Relaxed structures: amorphous Sn45Zn35In20 oxide

A learned potential made each cell by melting and quenching, and DFT then relaxed it at 0 K.

A cell of the glass, with its volume free (In8O62Sn18Zn14), relaxed in r2SCAN+rVV10:
102
Lattice="10.8251 0 0 0 10.8251 0 0 0 10.8251" pbc="T T T"
O 2.355 1.09 0.067
Zn 3.646 2.812 0.081
O 1.039 6.878 0.092
O 9.091 7.537 0.2
O 2.194 9.162 0.463
In 1.251 4.897 0.736
O 10.721 10.396 0.698
O 8.548 4.737 0.857
Sn 7.611 6.495 1.246
O 3.761 7.085 1.186
Sn 0.31 1.413 1.287
Sn 9.034 9.431 1.265
O 5.053 10.319 1.39
O 7.843 0.369 1.534
Sn 3.11 10.604 1.515
O 0.092 3.359 1.654
O 5.935 5.367 1.699
O 4.608 2.316 1.796
O 7.306 8.44 1.766
O 2.956 4.502 1.883
In 1.322 7.896 1.955
Zn 6.109 3.476 2.349
O 2.016 1.283 2.575
O 0.376 5.782 2.622
O 10.277 8.637 2.649
Sn 9.503 4.445 2.691
Sn 4.289 6.069 2.776
O 7.972 3.122 2.904
O 2.258 9.534 3.018
O 10.167 1.008 3.07
O 8.39 6.133 3.14
In 6.014 9.336 3.091
Sn 3.278 2.916 3.188
Sn 8.153 1.132 3.456
O 2.584 6.999 3.676
O 5.482 7.362 3.815
O 4.658 4.374 3.887
Zn 9.637 7.562 4.043
O 7.807 10.066 4.048
Zn 0.872 0.205 4.057
O 6.267 1.686 4.146
O 4.495 10.055 4.336
O 1.79 3.579 4.379
Sn 1.29 5.515 4.53
Zn 7.066 6.6 4.648
O 10.097 4.424 4.679
Sn 2.945 8.777 4.839
O 3.716 1.873 4.895
Zn 6.983 3.201 5.35
O 0.27 7.014 5.266
O 8.567 1.96 5.363
O 1.281 9.696 5.425
Sn 5.213 0.713 5.594
O 8.453 7.639 5.59
O 0.691 1.413 5.728
Zn 4.63 4.923 5.814
O 6.605 5.051 5.77
Sn 10.222 2.892 5.925
O 2.808 5.582 5.906
Zn 8.136 9.517 5.939
In 2.472 2.61 6.322
O 3.764 8.083 6.467
O 6.362 10.122 6.453
O 6.291 2.03 6.904
Zn 10.168 7.235 6.881
Zn 0.384 10.531 6.893
O 3.907 0.156 7.111
O 0.896 3.994 7.088
O 9.274 10.452 7.316
O 4.047 3.759 7.391
Zn 7.281 5.935 7.449
Zn 8.075 1.181 7.593
Sn 5.021 9.115 7.619
O 9.562 2.635 7.821
O 6.358 7.603 7.75
In 2.388 5.432 7.915
O 1.795 1.734 8.129
O 0.875 7.037 8.252
O 8.887 6.988 8.303
O 7.146 4.354 8.496
Sn 5.611 2.999 8.576
O 1.115 9.986 8.732
Sn 0.5 3.057 8.925
Sn 2.948 0.371 8.962
O 3.442 6.697 9.115
O 3.652 9.332 9.144
O 6.194 9.727 9.23
Sn 7.609 8.267 9.282
O 7.271 1.898 9.538
Sn 2.047 8.155 9.54
Zn 10.251 10.675 9.536
O 4.624 1.42 9.585
O 10.331 4.602 9.747
Zn 10.23 6.547 9.729
O 2.107 3.956 9.847
In 8.491 3.589 9.9
O 8.555 9.885 10.097
O 10.356 1.82 10.219
O 4.981 4.021 10.182
O 6.643 6.843 10.333
In 4.768 6.02 10.535
In 6.389 0.348 10.714

A cell of the glass, with its volume free (In8O62Sn18Zn14), relaxed in r2SCAN+rVV10:
102
Lattice="10.7887 0 0 0 10.7887 0 0 0 10.7887" pbc="T T T"
O 7.766 8.084 0.007
O 2.316 6.723 0.073
O 3.58 3.438 0.239
Sn 5.745 0.243 0.383
O 1.994 9.321 0.467
O 6.171 2.259 0.626
O 3.848 0.746 0.725
Sn 7.946 3.353 0.737
In 1.973 4.703 0.847
Sn 6.951 6.421 0.854
Zn 10.572 1.724 1.249
Sn 0.802 7.771 1.248
Sn 8.601 9.535 1.172
O 9.051 4.967 1.602
O 6.47 4.553 1.681
O 4.337 7.884 1.756
Sn 4.827 3.327 1.909
O 0.551 3.444 1.924
Zn 2.516 10.724 1.93
O 8.725 2.028 2.018
O 9.741 8.065 1.995
O 0.834 5.993 2.145
O 6.735 10.145 2.051
O 3.547 4.948 2.246
O 0.967 0.845 2.648
O 7.064 6.936 2.779
O 9.188 10.331 2.981
O 1.388 8.542 3.051
Zn 1.736 2.556 3.196
Sn 10.352 4.816 3.211
O 6.15 2.065 3.296
O 3.636 2.396 3.339
O 3.684 10.141 3.343
Sn 7.786 0.949 3.482
Sn 3.328 8.183 3.452
Zn 7.04 5.105 3.646
In 6.605 8.7 3.846
Zn 10.136 8.339 3.951
Zn 10.693 0.409 4.203
O 5.334 4.448 4.189
O 8.693 4.27 4.335
In 3.28 4.97 4.273
O 1.17 4.137 4.44
O 10.268 6.405 4.657
O 4.898 7.98 4.718
Zn 3.191 0.192 4.919
O 9.173 1.533 4.9
O 7.046 10.47 4.875
Sn 5.081 2.554 4.958
O 2.704 6.853 4.988
O 8.212 8.053 5.174
O 10.422 9.67 5.543
O 1.477 0.965 5.595
O 3.417 3.528 5.833
Zn 0.996 6.142 5.852
O 4.482 0.998 6.069
O 6.671 2.729 6.095
Zn 1.507 2.902 6.099
Sn 8.695 3.064 6.131
Zn 8.379 9.849 6.143
Sn 8.847 6.547 6.29
O 2.85 9.386 6.306
Sn 4.087 7.671 6.647
O 10.577 3.357 6.916
Sn 1.042 10.226 6.876
O 8.109 4.844 6.96
O 5.062 5.994 7.001
O 2.129 5.669 7.319
O 10.502 6.914 7.322
O 5.591 8.898 7.315
In 3.75 4.46 7.693
In 4.454 10.511 7.72
O 8.19 1.965 7.886
Zn 6.295 2.333 7.997
O 7.855 7.208 8.052
O 8.481 9.784 8.106
O 0.039 0.764 8.299
O 2.426 2.946 8.386
In 6.626 5.537 8.449
O 0.693 9.024 8.47
O 3.291 7.785 8.624
O 2.655 0.173 8.669
O 5.432 3.873 8.72
Zn 9.537 8.164 8.735
In 0.327 2.978 8.916
In 1.338 6.776 8.864
Zn 6.799 8.705 8.922
O 5.158 1.151 9.115
Sn 8.939 0.679 9.165
Sn 3.311 1.861 9.843
O 0.621 4.777 9.918
Sn 1.095 10.452 9.871
O 5.22 9.39 10.082
O 7.868 5.058 10.214
O 5.512 6.521 10.234
O 9.413 2.44 10.274
O 10.538 7.347 10.26
O 7.611 0.029 10.507
O 1.332 1.569 10.572
Zn 9.782 5.576 10.648
Sn 3.997 7.844 10.56
O 10.051 10.415 10.744
